Relaxed crystal structures

Rb2Cu9CdV6O26 (Pm), relaxed in r2SCAN+U:
{"group": "Pm", "cell": {"a": 8.313, "b": 6.144, "c": 10.81, "beta": 97.99}, "sites": [["Rb", "1a", -0.0021, 0, -0.0004], ["Rb", "1b", 0.0238, 0.5, 0.7876], ["Cu", "1a", 0.6606, 0, 0.4598], ["Cu", "1a", 0.713, 0, 0.7542], ["Cu", "1a", 0.9068, 0, 0.2926], ["Cu", "1b", 0.1288, 0.5, 0.5043], ["Cu", "1b", 0.3745, 0.5, 0.3369], ["Cu", "2c", 0.4147, 0.2541, 0.6267], ["Cu", "2c", 0.624, 0.2455, 0.1691], ["Cd", "1b", 0.3199, 0.5, 0.0362], ["V", "1a", 0.0446, 0, 0.6078], ["V", "1a", 0.3353, 0, 0.2797], ["V", "1a", 0.3941, 0, 0.8958], ["V", "1b", 0.643, 0.5, 0.8903], ["V", "1b", 0.7004, 0.5, 0.513], ["V", "1b", 0.9836, 0.5, 0.1916], ["O", "1a", 0.1355, 0, 0.2814], ["O", "1a", 0.4264, 0, 0.432], ["O", "1a", 0.4741, 0, 0.7381], ["O", "1a", 0.5477, 0, 0.0136], ["O", "1a", 0.6721, 0, 0.2801], ["O", "1a", 0.8994, 0, 0.477], ["O", "1a", 0.9392, 0, 0.7308], ["O", "1b", 0.0638, 0.5, 0.0586], ["O", "1b", 0.1383, 0.5, 0.3178], ["O", "1b", 0.361, 0.5, 0.5171], ["O", "1b", 0.4766, 0.5, 0.7835], ["O", "1b", 0.5905, 0.5, 0.0552], ["O", "1b", 0.607, 0.5, 0.3611], ["O", "1b", 0.9005, 0.5, 0.5097], ["O", "2c", 0.1708, 0.2237, 0.6138], ["O", "2c", 0.2749, 0.2164, 0.9096], ["O", "2c", 0.3874, 0.2404, 0.2048], ["O", "2c", 0.6481, 0.2609, 0.5875], ["O", "2c", 0.7505, 0.2758, 0.8645], ["O", "2c", 0.8626, 0.2725, 0.1884]]}

Cu2FeO2(BO3) (P21/c), relaxed in r2SCAN+U:
{"group": "P2_1/c", "cell": {"a": 3.084, "b": 12.074, "c": 9.545, "beta": 96.68}, "sites": [["Cu", "2a", 0, 0, 0], ["Cu", "2d", 0.5, 0, 0.5], ["Cu", "4e", 0.0622, 0.2211, 0.4879], ["Fe", "4e", 0.43, 0.6193, 0.2681], ["B", "4e", 0.4527, 0.6326, 0.7365], ["O", "4e", 0.0201, 0.1458, 0.097], ["O", "4e", 0.1077, 0.0882, 0.3691], ["O", "4e", 0.3671, 0.7325, 0.6712], ["O", "4e", 0.4599, 0.5377, 0.6572], ["O", "4e", 0.4629, 0.1304, 0.6194]]}

Sr2GdCu3O7 (Pmmm), relaxed in r2SCAN+U:
{"group": "Pmmm", "cell": {"a": 3.735, "b": 3.86, "c": 11.407}, "sites": [["Sr", "2q", 0, 0, 0.3178], ["Gd", "1a", 0, 0, 0], ["Cu", "1h", 0.5, 0.5, 0.5], ["Cu", "2t", 0.5, 0.5, 0.1523], ["O", "1d", 0.5, 0, 0.5], ["O", "2r", 0, 0.5, 0.1274], ["O", "2s", 0.5, 0, 0.1316], ["O", "2t", 0.5, 0.5, 0.3394]]}

RbCu5V3O13 (P-1), relaxed in r2SCAN+U:
{"group": "P-1", "cell": {"a": 8.246, "b": 6.093, "c": 10.792, "alpha": 92.16, "beta": 97.74, "gamma": 90.29}, "sites": [["Rb", "2i", 0.4834, 0.7536, 0.6004], ["Cu", "2i", 0.1435, 0.7295, 0.0602], ["Cu", "2i", 0.1909, 0.7442, 0.3528], ["Cu", "2i", 0.3888, 0.7675, 0.893], ["Cu", "2i", 0.897, -0.0018, 0.2276], ["Cu", "2i", 0.8944, 0.4913, 0.233], ["V", "2i", 0.526, 0.7422, 0.2097], ["V", "2i", 0.8174, 0.7452, 0.8819], ["V", "2i", 0.8832, 0.7578, 0.5078], ["O", "2i", 0.6168, 0.7601, 0.8848], ["O", "2i", 0.9078, 0.7335, 0.0344], ["O", "2i", 0.9505, 0.7518, 0.3441], ["O", "2i", 0.044, 0.7469, 0.6197], ["O", "2i", 0.1555, 0.7599, 0.8821], ["O", "2i", 0.3835, 0.7298, 0.0761], ["O", "2i", 0.4205, 0.7489, 0.3331], ["O", "2i", 0.6529, 0.9706, 0.2176], ["O", "2i", 0.6524, 0.5195, 0.22], ["O", "2i", 0.1274, 0.0184, 0.1864], ["O", "2i", 0.1348, 0.5048, 0.1992], ["O", "2i", 0.2231, 0.0108, 0.4654], ["O", "2i", 0.2357, 0.4578, 0.4767]]}
